Relaxed point defects in HfB2O5 (P21/c)

Each is one defect in a periodic cell, named by the atoms that it adds and removes. Nearby atoms may have rearranged, and its site needn't be the most stable one. Unless it was free, the lattice is the bulk crystal's, which may come from another functional.

One interstitial Cu atom (B32CuHf16O80, charge +1), loosely relaxed in r2SCAN:
129
Lattice="8.7693 -6.9064 0.0035 -8.7693 -6.9064 -0.0035 0.1155 -6.9064 -8.9687" pbc="T T T"
O 1.121 -17.942 -8.668
O 1.121 -11.05 -8.68
O -3.265 -11.028 -8.677
O 5.51 -11.031 -8.671
O -2.763 -15.353 -8.461
O 6.02 -15.355 -8.461
O 1.635 -8.455 -8.458
O 1.673 -15.369 -8.435
B -6.581 -11.947 -8.278
B -2.221 -11.936 -8.276
B 2.209 -11.924 -8.276
B 6.567 -11.942 -8.278
O -7.22 -13.095 -7.612
O -2.855 -13.091 -7.616
O 1.59 -13.092 -7.576
O 5.938 -13.09 -7.603
B -2.29 -14.416 -7.45
B 6.521 -14.418 -7.463
B 2.135 -7.515 -7.461
Hf 0.108 -16.551 -7.401
B 2.183 -14.432 -7.409
Hf -4.272 -9.596 -7.42
Hf 0.102 -9.591 -7.429
Hf 4.472 -9.596 -7.427
O -5.218 -14.445 -7.342
O -0.853 -14.431 -7.312
O 3.581 -14.45 -7.323
O -0.831 -7.539 -7.35
O -1.231 -18.338 -7.245
O -5.618 -11.436 -7.243
O -1.239 -11.44 -7.25
O 3.155 -11.418 -7.243
O -2.973 -14.884 -6.189
O 1.424 -14.89 -6.179
O -2.969 -7.984 -6.194
O 1.413 -7.982 -6.19
O -7.752 -11.002 -6.087
O -3.37 -10.994 -6.091
O 1.014 -10.988 -6.087
O 5.398 -10.988 -6.09
Hf -4.319 -13.046 -6.002
Hf 4.476 -13.044 -5.995
B -6.331 -10.968 -5.972
B -1.955 -10.966 -5.977
B 2.432 -10.959 -5.965
B 6.811 -10.964 -5.969
Hf 0.079 -6.147 -6.021
Hf 0.089 -13.023 -5.946
O -1.365 -16.543 -5.827
O -5.748 -9.644 -5.822
O -1.368 -9.642 -5.832
O 3.018 -9.636 -5.819
B -2.001 -15.392 -5.157
B -2.014 -8.497 -5.167
B 2.382 -8.487 -5.158
B 2.386 -15.404 -5.144
O -5.837 -11.904 -4.971
O -1.45 -11.9 -4.973
O 2.934 -11.901 -4.973
O 7.318 -11.902 -4.978
O -0.941 -14.483 -4.753
O 3.44 -14.487 -4.752
O -0.95 -7.584 -4.775
O 3.437 -7.577 -4.755
O -3.313 -13.15 -4.197
O 1.074 -13.144 -4.177
O -3.315 -6.24 -4.197
O 1.064 -6.244 -4.199
O -7.194 -8.825 -3.974
O -2.809 -8.827 -3.977
O 1.574 -8.827 -3.977
O 5.96 -8.823 -3.98
B -2.258 -12.24 -3.793
B 2.138 -12.231 -3.784
B -2.26 -5.323 -3.806
B 2.123 -5.333 -3.794
O -2.895 -11.093 -3.132
O 1.492 -11.086 -3.121
O 5.874 -11.084 -3.129
O 1.488 -4.183 -3.124
B -6.689 -9.762 -2.981
B -2.309 -9.77 -2.986
B 2.081 -9.763 -2.974
B 6.456 -9.758 -2.979
Hf -4.357 -7.684 -2.956
Hf 0.038 -7.702 -3.006
Hf 0.048 -14.581 -2.933
O -5.276 -9.74 -2.862
O -0.891 -9.739 -2.863
O 3.495 -9.734 -2.862
O 7.876 -9.726 -2.862
Hf 4.441 -7.682 -2.95
O -1.288 -12.746 -2.761
O 3.092 -12.744 -2.756
O -1.3 -5.836 -2.77
O 3.096 -5.841 -2.76
O -3.039 -9.316 -1.706
O 1.368 -9.294 -1.697
O 5.742 -9.291 -1.709
O 1.354 -2.388 -1.705
O 0.954 -13.188 -1.601
O -3.46 -6.266 -1.626
O 0.975 -6.28 -1.637
O 5.343 -6.283 -1.609
B -2.011 -13.213 -1.49
Hf -4.356 -11.133 -1.525
Hf 0.026 -11.138 -1.523
Hf 4.396 -11.129 -1.53
B -6.397 -6.308 -1.488
B -2.061 -6.286 -1.534
B 2.413 -6.306 -1.5
Hf 0.019 -4.182 -1.543
O -1.487 -7.64 -1.384
O -5.813 -7.636 -1.345
O 2.974 -7.636 -1.338
O 7.346 -7.632 -1.338
B -6.444 -8.785 -0.674
B -2.099 -8.812 -0.674
B 2.355 -8.795 -0.677
B 6.705 -8.779 -0.673
O -1.511 -12.272 -0.493
O -5.896 -5.37 -0.491
O -1.539 -5.367 -0.51
O 2.884 -5.375 -0.487
O -5.388 -9.697 -0.28
O -1.001 -9.678 -0.271
O 3.397 -9.698 -0.274
O -1 -2.786 -0.282
Cu 0.021 -7.047 -0.039

One interstitial Cu atom (B32CuHf16O80, charge +3), loosely relaxed in r2SCAN:
129
Lattice="8.7693 -6.9064 0.0035 -8.7693 -6.9064 -0.0035 0.1155 -6.9064 -8.9687" pbc="T T T"
Cu 4.486 -13.807 -8.965
O 1.111 -17.923 -8.688
O -3.269 -11.062 -8.674
O 1.11 -11.001 -8.693
O 5.477 -11.013 -8.713
O -2.764 -15.359 -8.468
O 1.596 -8.432 -8.485
O 1.617 -15.365 -8.447
O 5.997 -15.402 -8.442
B -2.194 -11.966 -8.274
B -6.607 -11.944 -8.295
B 2.145 -11.898 -8.284
B 6.555 -11.881 -8.342
O 5.807 -13.137 -7.789
O 1.511 -13.071 -7.666
O -7.247 -13.082 -7.626
O -2.842 -13.104 -7.611
B -2.257 -14.427 -7.469
B 2.058 -14.381 -7.49
B 2.103 -7.503 -7.488
Hf 0.071 -16.505 -7.439
B 6.519 -14.476 -7.433
O -5.246 -14.443 -7.37
O 3.563 -14.372 -7.433
Hf -4.275 -9.723 -7.398
Hf 0.1 -9.595 -7.433
Hf 4.454 -9.567 -7.44
O -0.871 -7.5 -7.356
O -0.839 -14.456 -7.344
O 7.461 -11.502 -7.253
O 3.127 -11.429 -7.255
O -5.632 -11.45 -7.249
O -1.241 -11.453 -7.23
O -2.991 -14.894 -6.202
O 1.447 -14.827 -6.209
O 1.378 -7.981 -6.214
O -2.978 -7.914 -6.186
O -7.78 -10.983 -6.11
O -3.382 -11.035 -6.08
O 0.99 -10.984 -6.1
O 5.365 -11.02 -6.091
Hf -4.331 -13.059 -6.044
Hf 0.046 -13.032 -6.005
B -6.366 -10.964 -5.982
B -1.957 -10.976 -5.967
B 2.401 -10.95 -5.986
B 6.784 -10.985 -5.973
Hf 0.078 -6.134 -6.009
O -1.398 -16.565 -5.867
Hf 4.435 -12.969 -5.884
O -5.766 -9.624 -5.867
O -1.412 -9.629 -5.86
O 2.99 -9.631 -5.848
B -2.008 -15.406 -5.188
B 2.38 -15.378 -5.176
B -2.016 -8.479 -5.156
B 2.334 -8.493 -5.192
O -5.854 -11.89 -4.983
O -1.468 -11.897 -4.951
O 2.904 -11.874 -4.965
O 7.3 -11.904 -4.974
O -0.952 -14.501 -4.78
O 3.442 -14.468 -4.783
O -0.956 -7.58 -4.765
O 3.411 -7.585 -4.806
O -3.352 -13.157 -4.187
O 1.041 -13.123 -4.189
O -3.322 -6.228 -4.161
O 1.048 -6.232 -4.204
O -7.212 -8.821 -4.023
O -2.826 -8.827 -3.99
O 1.56 -8.814 -3.991
O 5.955 -8.843 -4.001
B -2.29 -12.246 -3.794
B 2.097 -12.217 -3.781
B -2.245 -5.319 -3.777
B 2.106 -5.332 -3.813
O -2.913 -11.094 -3.106
O 1.487 -11.058 -3.101
O 5.87 -11.086 -3.117
Hf 4.42 -7.746 -3.082
O 1.501 -4.182 -3.109
Hf 0.048 -14.589 -2.963
B -2.313 -9.755 -2.992
B 6.457 -9.767 -2.979
B -6.724 -9.741 -3.006
B 2.076 -9.733 -2.991
Hf 0.02 -7.675 -2.958
O -5.298 -9.684 -2.893
O -0.899 -9.735 -2.862
O 3.495 -9.697 -2.874
O 7.867 -9.732 -2.865
Hf -4.355 -7.66 -2.929
O -1.359 -12.798 -2.76
O 3.079 -12.731 -2.768
O 3.066 -5.897 -2.78
O -1.289 -5.831 -2.754
O -7.439 -9.266 -1.742
O -3.046 -9.269 -1.724
O 5.731 -9.288 -1.71
O 1.399 -9.216 -1.711
O 0.927 -13.17 -1.623
Hf -4.407 -10.996 -1.574
O -3.435 -6.276 -1.602
O 0.959 -6.312 -1.611
B -1.969 -13.242 -1.479
Hf 4.399 -11.154 -1.526
Hf 0.024 -11.122 -1.529
B -6.424 -6.293 -1.503
B -2.014 -6.309 -1.481
O 5.296 -6.344 -1.531
B 2.338 -6.242 -1.53
Hf -0.005 -4.219 -1.534
O -5.839 -7.615 -1.36
O -1.432 -7.636 -1.347
O 7.348 -7.646 -1.299
O 3.053 -7.58 -1.175
B -6.487 -8.752 -0.697
B -2.072 -8.774 -0.677
B 6.712 -8.818 -0.68
B 2.305 -8.836 -0.622
O -1.528 -12.258 -0.522
O -5.917 -5.361 -0.504
O -1.508 -5.38 -0.483
O 2.86 -5.315 -0.522
O -5.412 -9.658 -0.298
O -1.022 -9.703 -0.281
O 3.384 -9.705 -0.253
O -1.022 -2.81 -0.276

One interstitial Cu atom (B32CuHf16O80, charge -1), loosely relaxed in r2SCAN:
129
Lattice="8.7693 -6.9064 0.0035 -8.7693 -6.9064 -0.0035 0.1155 -6.9064 -8.9687" pbc="T T T"
O 1.017 -18.156 -8.738
O 1.617 -14.983 -8.724
O -3.287 -11.036 -8.686
O 1.111 -11.029 -8.691
O 5.507 -11.029 -8.682
O -2.728 -15.364 -8.478
O 6.013 -15.3 -8.498
O 1.64 -8.516 -8.458
B -6.61 -12.118 -8.288
B -2.226 -11.942 -8.29
B 2.178 -11.91 -8.268
B 6.565 -11.931 -8.272
Cu 2.261 -16.856 -8.156
O -7.26 -13.207 -7.648
O -2.851 -13.103 -7.626
O 5.937 -13.074 -7.597
B -2.248 -14.422 -7.472
B 2.141 -14.351 -7.514
B 6.521 -14.406 -7.478
O 1.551 -13.011 -7.526
B 2.132 -7.587 -7.457
Hf 0.042 -16.484 -7.372
O -5.221 -14.489 -7.355
Hf -4.252 -9.553 -7.362
Hf 0.072 -9.594 -7.434
Hf 4.497 -9.591 -7.432
O -0.839 -14.422 -7.335
O 3.552 -14.365 -7.347
O -1.25 -11.438 -7.251
O 3.152 -11.386 -7.252
O -0.835 -7.541 -7.346
O -1.256 -18.315 -7.239
O -5.606 -11.647 -7.173
O -2.961 -14.918 -6.206
O 1.434 -14.905 -6.244
O -2.967 -7.958 -6.197
O 1.415 -8.016 -6.188
O -3.375 -11.039 -6.062
O 1.013 -10.951 -6.091
O 5.394 -10.978 -6.083
Hf -4.315 -13.057 -6.023
Hf 0.084 -13.045 -6.008
Hf 4.46 -13.043 -6.009
O -7.772 -11.121 -6.027
B -1.97 -10.978 -5.973
B 6.809 -10.971 -5.956
B 2.431 -10.945 -5.975
Hf 0.086 -6.155 -5.989
B -6.349 -11.019 -5.926
O -1.389 -9.643 -5.835
O 3.042 -9.637 -5.81
O -1.35 -16.578 -5.719
O -5.721 -9.721 -5.641
B -1.997 -15.409 -5.153
B 2.388 -15.429 -5.174
B -2.012 -8.49 -5.167
B 2.384 -8.504 -5.158
O -1.433 -11.893 -4.971
O 2.924 -11.9 -4.985
O 7.295 -11.948 -4.986
O -5.823 -11.952 -4.943
O -0.95 -14.479 -4.764
O 3.436 -14.485 -4.774
O 3.435 -7.579 -4.754
O -0.946 -7.596 -4.75
O -3.295 -13.149 -4.201
O 1.064 -13.148 -4.204
O 1.083 -6.266 -4.17
O -3.332 -6.25 -4.182
O -7.21 -8.791 -3.976
O -2.829 -8.828 -3.997
O 1.567 -8.846 -4.006
O 5.962 -8.822 -3.974
B -2.251 -12.229 -3.804
B 2.123 -12.243 -3.806
B -2.264 -5.351 -3.799
B 2.129 -5.309 -3.788
O 1.452 -4.156 -3.172
O -2.895 -11.084 -3.135
O 1.483 -11.099 -3.133
O 5.881 -11.092 -3.137
Hf 0.048 -14.595 -2.956
B -6.71 -9.754 -2.999
B -2.315 -9.753 -2.999
B 2.083 -9.774 -3.017
B 6.468 -9.764 -2.982
Hf -4.356 -7.689 -2.964
Hf 0.057 -7.681 -2.954
Hf 4.472 -7.666 -2.993
O 3.499 -9.762 -2.931
O -5.293 -9.735 -2.861
O -0.899 -9.728 -2.897
O 7.879 -9.738 -2.866
O 3.089 -12.756 -2.771
O -1.287 -12.73 -2.76
O -1.297 -5.846 -2.768
O 3.114 -5.713 -2.748
O 1.37 -9.266 -1.763
O -3.023 -9.285 -1.727
O 5.753 -9.302 -1.723
O 1.35 -2.398 -1.711
O 0.959 -13.222 -1.636
Hf -0.031 -11.159 -1.575
Hf 4.419 -11.121 -1.554
O -3.43 -6.299 -1.622
O 5.34 -6.281 -1.62
O 0.959 -6.209 -1.643
B -2.02 -13.218 -1.49
Hf -4.368 -11.12 -1.539
O 2.962 -7.553 -1.543
B -6.397 -6.33 -1.516
B -2.016 -6.315 -1.499
B 2.376 -6.222 -1.533
Hf 0.011 -4.216 -1.535
O -5.812 -7.653 -1.352
O -1.41 -7.632 -1.351
O 7.342 -7.636 -1.368
B 2.344 -8.614 -0.835
B -6.445 -8.809 -0.686
B -2.036 -8.794 -0.69
B 6.699 -8.773 -0.678
O -1.525 -12.29 -0.49
O 3.487 -9.549 -0.459
O -5.889 -5.411 -0.497
O -1.527 -5.366 -0.504
O 2.876 -5.379 -0.464
O -5.375 -9.704 -0.296
O -0.975 -9.704 -0.325
O -1.017 -2.784 -0.281

One interstitial Cu atom (B32CuHf16O80, atomic moments summing to 0.8 μB), loosely relaxed in r2SCAN:
129
Lattice="8.7693 -6.9064 0.0035 -8.7693 -6.9064 -0.0035 0.1155 -6.9064 -8.9687" pbc="T T T"
O 1.124 -17.945 -8.671
O -3.263 -11.029 -8.675
O 1.124 -11.048 -8.673
O 5.511 -11.03 -8.671
O -2.765 -15.353 -8.467
O 6.014 -15.351 -8.468
O 1.633 -8.454 -8.464
O 1.672 -15.358 -8.447
B -6.581 -11.947 -8.278
B -2.221 -11.939 -8.273
B 2.21 -11.923 -8.274
B 6.567 -11.941 -8.275
O -7.22 -13.096 -7.617
O -2.856 -13.095 -7.62
O 1.59 -13.094 -7.588
O 5.935 -13.09 -7.609
B -2.29 -14.421 -7.451
B 6.519 -14.419 -7.468
B 2.134 -7.517 -7.464
Hf 0.111 -16.549 -7.394
B 2.184 -14.432 -7.414
Hf -4.278 -9.599 -7.421
Hf 0.103 -9.595 -7.43
Hf 4.477 -9.594 -7.422
O -0.834 -7.543 -7.357
O 3.581 -14.453 -7.327
O -5.221 -14.448 -7.346
O -0.858 -14.439 -7.311
O -1.232 -18.34 -7.24
O -5.617 -11.438 -7.24
O -1.24 -11.444 -7.245
O 3.158 -11.423 -7.238
O -2.974 -14.891 -6.191
O 1.428 -14.889 -6.183
O -2.971 -7.985 -6.199
O 1.411 -7.986 -6.195
O -7.748 -11.014 -6.077
O -3.368 -11.001 -6.086
O 1.017 -10.989 -6.082
O 5.401 -10.989 -6.087
Hf -4.318 -13.05 -6.003
Hf 0.089 -13.027 -5.95
Hf 4.472 -13.043 -5.996
B -6.33 -10.971 -5.969
B -1.955 -10.97 -5.972
B 2.433 -10.962 -5.961
B 6.813 -10.964 -5.964
Hf 0.08 -6.147 -6.018
O -1.363 -16.548 -5.804
O -5.745 -9.647 -5.809
O -1.37 -9.643 -5.833
O 3.02 -9.638 -5.818
B -2.002 -15.394 -5.153
B -2.016 -8.497 -5.172
B 2.38 -8.491 -5.161
B 2.386 -15.404 -5.146
O -5.829 -11.904 -4.969
O -1.444 -11.888 -4.96
O 2.937 -11.896 -4.963
O 7.319 -11.903 -4.973
O 3.438 -14.486 -4.753
O -0.956 -7.582 -4.782
O 3.432 -7.579 -4.754
O -0.948 -14.481 -4.749
O -3.309 -13.15 -4.195
O 1.076 -13.146 -4.167
O -3.314 -6.243 -4.193
O 1.072 -6.246 -4.2
O -7.195 -8.824 -3.977
O -2.814 -8.833 -3.987
O 1.569 -8.838 -3.988
O 5.954 -8.822 -3.979
B -2.255 -12.238 -3.79
B 2.137 -12.232 -3.78
B -2.262 -5.324 -3.804
B 2.126 -5.332 -3.797
O -2.897 -11.092 -3.13
O 1.492 -11.086 -3.118
O 5.871 -11.081 -3.137
O 1.486 -4.18 -3.141
B -6.691 -9.763 -2.985
B -2.31 -9.768 -2.991
B 2.079 -9.761 -2.978
B 6.455 -9.757 -2.981
Hf -4.354 -7.684 -2.955
Hf 0.039 -7.697 -3.008
Hf 4.437 -7.679 -2.952
Hf 0.051 -14.58 -2.935
O -5.278 -9.74 -2.864
O -0.894 -9.739 -2.869
O 3.493 -9.73 -2.866
O 7.873 -9.718 -2.868
O -1.287 -12.742 -2.755
O 3.094 -12.744 -2.752
O -1.303 -5.834 -2.767
O 3.1 -5.833 -2.758
O -3.042 -9.31 -1.713
O 1.369 -9.288 -1.702
O 5.74 -9.289 -1.711
O 1.355 -2.387 -1.709
O 0.957 -13.186 -1.594
O -3.459 -6.261 -1.623
O 0.978 -6.267 -1.637
O 5.344 -6.28 -1.606
B -2.01 -13.211 -1.487
Hf -4.36 -11.131 -1.528
Hf 0.026 -11.132 -1.519
Hf 4.397 -11.126 -1.528
B -6.395 -6.308 -1.483
B -2.061 -6.284 -1.531
B 2.412 -6.3 -1.5
Hf 0.018 -4.183 -1.547
O -1.488 -7.637 -1.378
O -5.81 -7.636 -1.341
O 2.975 -7.63 -1.338
O 7.345 -7.632 -1.336
B -6.443 -8.787 -0.675
B -2.099 -8.812 -0.678
B 2.355 -8.792 -0.681
B 6.704 -8.78 -0.674
O -1.509 -12.273 -0.487
O -5.891 -5.373 -0.486
O -1.536 -5.374 -0.502
O 2.889 -5.374 -0.483
O -5.387 -9.698 -0.28
O -1.003 -9.68 -0.284
O 3.395 -9.696 -0.279
O -1.003 -2.784 -0.281
Cu 0.019 -7.048 -0.041

One interstitial Cu atom (B32CuHf16O80, charge +2, atomic moments summing to 1 μB), loosely relaxed in r2SCAN:
129
Lattice="8.7693 -6.9064 0.0035 -8.7693 -6.9064 -0.0035 0.1155 -6.9064 -8.9687" pbc="T T T"
O 1.122 -17.918 -8.692
O -3.27 -11.027 -8.707
O 1.124 -11.018 -8.686
O 5.511 -11.044 -8.673
O -2.747 -15.374 -8.453
O 6.019 -15.357 -8.467
O 1.621 -15.343 -8.481
O 1.626 -8.451 -8.457
B 6.582 -11.953 -8.277
B -6.611 -11.915 -8.287
B -2.187 -11.903 -8.318
B 2.178 -11.939 -8.291
O -2.892 -13.112 -7.713
O -7.243 -13.079 -7.65
O 1.543 -13.082 -7.62
O 5.938 -13.096 -7.613
B 2.126 -14.41 -7.484
B 6.522 -14.421 -7.469
B 2.085 -7.49 -7.474
Hf 0.112 -16.498 -7.433
O -5.212 -14.393 -7.396
B -2.225 -14.443 -7.435
O 3.545 -14.441 -7.364
Hf 4.496 -9.682 -7.401
Hf -4.294 -9.575 -7.445
Hf 0.088 -9.59 -7.436
O -0.836 -14.419 -7.348
O -1.261 -11.459 -7.256
O -5.627 -11.43 -7.263
O -0.83 -7.54 -7.348
O 3.151 -11.438 -7.249
O 7.54 -11.441 -7.237
O 1.402 -14.886 -6.212
O -2.962 -14.847 -6.191
O -2.976 -7.983 -6.203
O 1.439 -7.943 -6.204
O -7.761 -10.984 -6.107
O -3.382 -11.005 -6.098
O 1.007 -10.981 -6.104
O 5.401 -11.014 -6.086
Hf 4.458 -13.051 -6.035
Hf 0.091 -13.038 -6.008
B -6.349 -10.954 -5.991
B -1.963 -10.971 -5.978
B 2.42 -10.96 -5.978
B 6.825 -10.969 -5.971
Hf 0.064 -6.131 -6.008
O -1.384 -16.537 -5.851
Hf -4.311 -12.995 -5.919
O -1.377 -9.646 -5.851
O 3.016 -9.626 -5.85
O -5.76 -9.633 -5.849
B -2.001 -15.389 -5.158
B 2.357 -15.399 -5.186
B -1.998 -8.492 -5.18
B 2.387 -8.474 -5.17
O -5.845 -11.883 -4.979
O -1.455 -11.901 -4.982
O 2.93 -11.891 -4.983
O 7.316 -11.895 -4.963
O -0.944 -14.483 -4.767
O 3.428 -14.487 -4.798
O -0.943 -7.583 -4.774
O 3.449 -7.564 -4.772
O -3.309 -13.135 -4.174
O 1.062 -13.139 -4.205
O -3.331 -6.245 -4.199
O 1.062 -6.226 -4.198
O -7.195 -8.814 -3.993
O -2.805 -8.832 -3.997
O 1.571 -8.821 -4.006
O 5.957 -8.824 -3.985
B -2.238 -12.223 -3.785
B 2.12 -12.232 -3.814
B -2.269 -5.335 -3.802
B 2.117 -5.317 -3.791
O -2.889 -11.082 -3.126
O 1.502 -11.084 -3.121
O 5.871 -11.09 -3.118
Hf -4.342 -7.723 -3.054
O 1.496 -4.163 -3.121
Hf 0.029 -14.586 -2.963
B -2.301 -9.761 -2.984
B 6.468 -9.755 -2.99
B -6.687 -9.744 -2.997
B 2.063 -9.747 -2.997
Hf 0.059 -7.676 -2.964
O -5.269 -9.71 -2.877
O -0.889 -9.731 -2.868
O 3.487 -9.701 -2.883
O 7.88 -9.735 -2.864
Hf 4.428 -7.664 -2.935
O 3.08 -12.774 -2.781
O -1.283 -12.735 -2.76
O -1.321 -5.866 -2.768
O 3.095 -5.825 -2.769
O -7.389 -9.256 -1.719
O -3.023 -9.285 -1.712
O 1.348 -9.274 -1.731
O 5.737 -9.277 -1.719
O 0.954 -13.203 -1.624
Hf 4.389 -11.031 -1.567
O -3.439 -6.321 -1.579
O 0.949 -6.268 -1.623
O 5.344 -6.273 -1.604
B -2.007 -13.211 -1.488
Hf -4.36 -11.139 -1.531
Hf 0.011 -11.125 -1.537
B -6.426 -6.272 -1.54
B -1.967 -6.318 -1.498
B 2.366 -6.293 -1.5
Hf 0.033 -4.217 -1.537
O 2.95 -7.619 -1.356
O -5.759 -7.603 -1.261
O -1.407 -7.636 -1.326
O 7.345 -7.633 -1.348
B -6.463 -8.813 -0.657
B -2.039 -8.8 -0.687
B 2.306 -8.761 -0.692
B 6.711 -8.776 -0.677
O -1.502 -12.278 -0.491
O -1.507 -5.357 -0.515
O 2.869 -5.358 -0.501
O -5.903 -5.341 -0.522
O -5.38 -9.689 -0.268
O -1.003 -9.703 -0.279
O 3.377 -9.671 -0.296
O -1.006 -2.79 -0.285
Cu -4.384 -6.905 -0.003
